Relaxed structures: Im-3m Nb(110) on P63/mmc GaS(0001)

9 cells of Nb(110) on 6 of GaS(0001), with [3-3-1] along [11-20]; the film is strained by +1.1% and −4.7% in the plane and +2.7% along its normal. The learned potential PET-MAD placed the film on the substrate, for up to three pairs of terminations. DFT then relaxed up to 6 Å on each side of the interface, with the rest of the substrate held and the rest of the film rigid, and the same atoms of each slab alone.

The interface (Ga36Nb45S36), relaxed in r2SCAN+rVV10:
117
Lattice="-7.1568 0 0 1.7892 -9.2969 0 0 0 46.08" pbc="T T F"
S -5.368 -7.228 7.084
S -1.789 -7.228 7.084
S -3.578 -4.129 7.084
S 0 -4.129 7.084
S -5.367 -1.03 7.084
S -1.789 -1.03 7.084
Ga -3.579 -8.261 8.164
Ga 0 -8.261 8.164
Ga -5.368 -5.162 8.164
Ga -1.789 -5.162 8.164
Ga -3.579 -2.063 8.164
Ga 0 -2.063 8.164
Ga -3.577 -8.264 10.61
Ga 0.002 -8.264 10.61
Ga -5.366 -5.165 10.61
Ga -1.787 -5.165 10.61
Ga -3.577 -2.067 10.61
Ga 0.002 -2.067 10.61
S -5.368 -7.231 11.686
S -1.789 -7.231 11.686
S -3.578 -4.132 11.686
S 0 -4.132 11.686
S -5.368 -1.033 11.686
S -1.789 -1.033 11.686
S -3.578 -8.264 14.838
S 0 -8.264 14.838
S -5.368 -5.165 14.838
S -1.789 -5.165 14.838
S -3.578 -2.066 14.838
S 0 -2.066 14.838
Ga -5.368 -7.231 15.911
Ga -1.789 -7.231 15.911
Ga -3.578 -4.132 15.911
Ga 0 -4.132 15.911
Ga -5.368 -1.033 15.911
Ga -1.789 -1.033 15.911
Ga -5.368 -7.231 18.348
Ga -1.789 -7.231 18.348
Ga -3.578 -4.132 18.348
Ga 0 -4.132 18.348
Ga -5.368 -1.033 18.348
Ga -1.789 -1.033 18.348
S -3.578 -8.264 19.422
S 0 -8.264 19.422
S -5.368 -5.165 19.422
S -1.789 -5.165 19.422
S -3.578 -2.066 19.422
S 0 -2.066 19.422
S -5.368 -7.231 22.573
S -1.789 -7.231 22.573
S -3.578 -4.132 22.573
S 0 -4.132 22.573
S -5.368 -1.033 22.573
S -1.789 -1.033 22.573
Ga -1.783 -5.123 23.623
Ga -3.564 -2.064 23.61
Ga -3.596 -8.281 23.679
Ga -0.051 -8.26 23.734
Ga -5.38 -5.151 23.651
Ga 0.018 -2.098 23.677
Ga -2.367 -8.089 25.849
Ga 1.143 -8.26 25.975
Ga -5.608 -5.819 25.999
Ga -2.009 -5.677 25.984
Ga 0.11 -1.33 26.018
Ga -3.399 -2.584 26.089
S -3.914 -4.695 27.368
S -5.062 -1.538 27.443
S -0.331 -5.395 27.615
S -1.476 -2.355 27.584
S -0.42 -8.601 27.815
S -3.821 -7.741 27.793
Nb -2.735 -9.195 29.427
Nb -3.9 -2.948 29.36
Nb -3.299 -6.058 29.494
Nb -5.787 -4.983 29.525
Nb -1.217 -3.979 29.485
Nb -6.484 -1.927 29.52
Nb -5.395 -8.183 29.6
Nb -0.729 -6.992 29.552
Nb -1.909 -0.933 29.575
Nb -0.433 -8.629 31.948
Nb -2.989 -7.609 31.926
Nb -5.563 -6.546 31.902
Nb -0.993 -5.514 31.936
Nb -3.547 -4.478 31.875
Nb -6.145 -3.459 31.872
Nb -1.604 -2.458 31.916
Nb -4.179 -1.402 31.874
Nb -6.793 -0.381 31.92
Nb -2.693 -9.143 34.284
Nb -5.278 -8.11 34.284
Nb -0.705 -7.077 34.284
Nb -3.29 -6.044 34.284
Nb -5.874 -5.011 34.284
Nb -1.302 -3.978 34.284
Nb -3.886 -2.945 34.284
Nb -6.471 -1.912 34.284
Nb -1.898 -0.879 34.284
Nb -0.407 -8.627 36.675
Nb -2.992 -7.594 36.675
Nb -5.576 -6.561 36.675
Nb -1.004 -5.528 36.675
Nb -3.588 -4.495 36.675
Nb -6.173 -3.462 36.675
Nb -1.6 -2.429 36.675
Nb -4.185 -1.396 36.675
Nb -6.769 -0.363 36.675
Nb -2.693 -9.146 38.958
Nb -5.277 -8.113 38.958
Nb -0.705 -7.08 38.958
Nb -3.289 -6.047 38.958
Nb -5.874 -5.014 38.958
Nb -1.301 -3.981 38.958
Nb -3.886 -2.948 38.958
Nb -6.47 -1.915 38.958
Nb -1.898 -0.882 38.958

The strained slab of Im-3m Nb(110) alone (Nb45), relaxed in r2SCAN+rVV10:
45
Lattice="-7.1568 0 0 1.7892 -9.2969 0 0 0 22.4" pbc="T T F"
Nb -2.664 -9.155 6.529
Nb -5.248 -8.122 6.529
Nb -0.675 -7.089 6.529
Nb -3.26 -6.056 6.529
Nb -5.844 -5.023 6.529
Nb -1.272 -3.99 6.529
Nb -3.856 -2.957 6.529
Nb -6.441 -1.924 6.529
Nb -1.868 -0.891 6.529
Nb -0.378 -8.637 8.811
Nb -2.963 -7.604 8.811
Nb -5.547 -6.571 8.811
Nb -0.975 -5.538 8.811
Nb -3.559 -4.505 8.811
Nb -6.143 -3.472 8.811
Nb -1.571 -2.439 8.811
Nb -4.155 -1.406 8.811
Nb -6.74 -0.373 8.811
Nb -2.664 -9.153 11.197
Nb -5.248 -8.12 11.197
Nb -0.676 -7.087 11.197
Nb -3.26 -6.054 11.197
Nb -5.845 -5.021 11.197
Nb -1.272 -3.988 11.197
Nb -3.857 -2.955 11.197
Nb -6.441 -1.922 11.197
Nb -1.869 -0.889 11.197
Nb -0.378 -8.637 13.587
Nb -2.962 -7.604 13.587
Nb -5.547 -6.571 13.587
Nb -0.974 -5.538 13.587
Nb -3.559 -4.505 13.587
Nb -6.143 -3.472 13.587
Nb -1.571 -2.439 13.587
Nb -4.155 -1.406 13.587
Nb -6.739 -0.373 13.587
Nb -2.663 -9.156 15.871
Nb -5.247 -8.123 15.871
Nb -0.675 -7.09 15.871
Nb -3.26 -6.057 15.871
Nb -5.844 -5.024 15.871
Nb -1.272 -3.991 15.871
Nb -3.856 -2.958 15.871
Nb -6.44 -1.925 15.871
Nb -1.868 -0.892 15.871
